Relaxed surfaces of HfMnSiH (P4/nmm)

Miller indices refer to the conventional cell with roughly a = 3.7 Å, c = 7.1 Å. A slab's termination, or an adsorbate's site, needn't be the most stable one. Unless it was free, the lattice is the bulk crystal's, which may come from another functional.

A (001) slab (4 H, 4 Hf, 4 Mn and 4 Si atoms, net moment 8.9 μB), relaxed in r2SCAN with the first 6 atoms held:
16
Lattice="3.6834 0 0 0 3.6834 0 0 0 27.8906" pbc="T T F"
Si 2.763 2.763 12.475
Hf 0.921 0.921 13.425
H 2.763 0.921 14.466
H 0.921 2.763 14.466
Hf 2.763 2.763 15.506
Si 0.921 0.921 16.456
H 2.763 0.921 7.54
H 0.921 2.763 7.54
Hf 2.763 2.763 8.421
Si 0.921 0.921 9.497
Mn 2.763 0.921 10.983
Mn 0.921 2.763 10.983
Mn 2.763 0.921 17.966
Mn 0.921 2.763 17.966
Si 2.763 2.763 19.588
Hf 0.921 0.921 20.115

A (001) slab (8 H, 8 Hf, 8 Mn and 8 Si atoms, net moment 17.5 μB), relaxed in r2SCAN:
32
Lattice="5.2091 0 0 0 5.2091 0 0 0 28.9313" pbc="T T F"
H 2.605 1.302 7.372
H 2.605 3.907 7.372
Hf 3.618 0 8.553
Hf 1.591 2.605 8.553
Si 1.119 0 9.424
Si 4.09 2.605 9.424
Mn 2.605 1.302 10.91
Mn 2.605 3.907 10.91
Mn 0 1.302 11.036
Mn 0 3.907 11.036
Si 3.872 0 12.468
Si 1.337 2.605 12.468
Hf 1.281 0 13.412
Hf 3.928 2.605 13.412
H 0 1.302 14.47
H 2.605 1.302 14.461
H 0 3.907 14.47
H 2.605 3.907 14.461
Hf 3.886 0 15.519
Hf 1.323 2.605 15.519
Si 1.268 0 16.463
Si 3.941 2.605 16.463
Mn 2.605 1.302 17.895
Mn 2.605 3.907 17.895
Mn 0 1.302 18.021
Mn 0 3.907 18.021
Si 3.724 0 19.507
Si 1.485 2.605 19.507
Hf 1.013 0 20.378
Hf 4.196 2.605 20.378
H 0 1.302 21.559
H 0 3.907 21.559

A (102) slab (10 H, 10 Hf, 10 Mn and 10 Si atoms, net moment 25.5 μB), relaxed in r2SCAN:
40
Lattice="3.6834 0 0 0 10.1385 0 0 0 26.388" pbc="T T F"
Mn 2.763 1.697 7.411
H 0.921 5.55 7.426
H 2.763 6.721 7.491
Si 2.763 9.409 7.625
Hf 2.763 4.833 8.214
Hf 0.921 7.443 8.292
Si 0.921 2.832 8.467
Mn 0.921 0.373 8.718
Mn 2.763 9.17 10.021
H 2.763 4.104 10.082
Si 2.763 6.77 10.201
Hf 2.763 2.043 10.511
Hf 0.921 4.838 10.835
Si 0.921 0.064 11.094
H 0.921 2.77 11.238
Mn 0.921 7.851 11.294
H 2.763 1.442 12.542
Mn 2.763 6.516 12.557
Si 2.763 4.143 12.754
Hf 2.763 9.528 13.058
Hf 0.921 2.153 13.33
Si 0.921 7.538 13.634
H 0.921 0.1 13.846
Mn 0.921 5.165 13.83
Mn 2.763 3.83 15.094
H 2.763 8.911 15.15
Si 2.763 1.478 15.294
Hf 2.763 6.843 15.553
Hf 0.921 9.638 15.877
Si 0.921 4.911 16.187
H 0.921 7.577 16.306
Mn 0.921 2.51 16.367
Mn 2.763 1.169 17.67
Si 2.763 8.849 17.921
Hf 2.763 4.238 18.096
Hf 0.921 6.848 18.174
Si 0.921 2.271 18.763
H 0.921 4.96 18.897
H 2.763 6.131 18.962
Mn 0.921 9.984 18.977

A (103) slab (12 H, 12 Hf, 12 Mn and 12 Si atoms, net moment 29.5 μB), relaxed in r2SCAN:
48
Lattice="3.6834 0 0 0 13.0624 0 0 0 26.3643" pbc="T T F"
Si 2.763 11.584 7.421
Mn 2.763 0.993 7.662
H 0.921 7.632 7.766
Hf 0.921 9.667 7.933
H 0.921 4.83 8.397
H 2.763 5.982 8.632
Mn 0.921 12.53 8.719
Si 0.921 1.96 8.906
Hf 2.763 4 9.031
Hf 0.921 6.599 9.51
Si 2.763 8.659 9.563
Mn 2.763 11.036 9.796
H 2.763 2.927 10.73
Hf 2.763 0.8 10.78
Mn 0.921 9.477 10.79
Si 0.921 11.824 11.025
Si 2.763 5.524 11.355
H 0.921 1.388 11.623
Hf 0.921 3.49 11.611
Mn 2.763 7.88 11.755
Mn 0.921 6.334 12.708
H 2.763 12.896 12.663
Hf 2.763 10.769 12.802
Si 0.921 8.699 13.003
Si 2.763 2.445 13.361
Hf 0.921 0.375 13.562
Mn 2.763 4.809 13.656
H 0.921 11.309 13.701
Mn 0.921 3.264 14.609
H 2.763 9.756 14.742
Hf 2.763 7.653 14.753
Si 0.921 5.619 15.009
Si 2.763 12.382 15.339
Mn 2.763 1.667 15.574
H 0.921 8.216 15.634
Hf 0.921 10.344 15.585
Mn 0.921 0.107 16.568
Si 0.921 2.484 16.801
Hf 2.763 4.545 16.854
Hf 0.921 7.144 17.334
Si 2.763 9.183 17.458
Mn 2.763 11.676 17.645
H 0.921 5.161 17.732
H 2.763 6.313 17.967
Hf 2.763 1.477 18.431
H 2.763 3.511 18.598
Mn 0.921 10.15 18.702
Si 0.921 12.622 18.943

A (101) slab (8 H, 8 Hf, 8 Mn and 8 Si atoms, net moment 20.8 μB), relaxed in r2SCAN:
32
Lattice="3.6834 0 0 0 7.8796 0 0 0 27.7921" pbc="T T F"
Si 2.763 0.319 7.469
Mn 0.921 1.755 8.057
H 2.763 5.615 8.229
H 0.921 4.434 8.456
Hf 0.921 6.558 8.707
Hf 2.763 4.007 9.463
Mn 2.763 0.91 9.814
Si 0.921 2.286 10.501
Si 2.763 6.559 10.746
Mn 0.921 0.076 11.426
H 2.763 3.995 11.504
Hf 0.921 4.927 11.96
Hf 2.763 2.2 12.601
H 0.921 3.137 13.059
Mn 2.763 7.085 13.056
Si 0.921 0.503 13.763
Si 2.763 4.925 14.029
H 2.763 2.291 14.733
Mn 0.921 6.223 14.737
Hf 0.921 3.228 15.191
Hf 2.763 0.501 15.832
H 0.921 1.433 16.288
Mn 2.763 5.353 16.366
Si 0.921 6.748 17.046
Si 2.763 3.142 17.291
Mn 0.921 4.518 17.978
Hf 0.921 1.422 18.33
Hf 2.763 6.75 19.085
H 2.763 0.994 19.336
H 0.921 7.693 19.563
Mn 2.763 3.674 19.736
Si 0.921 5.109 20.323
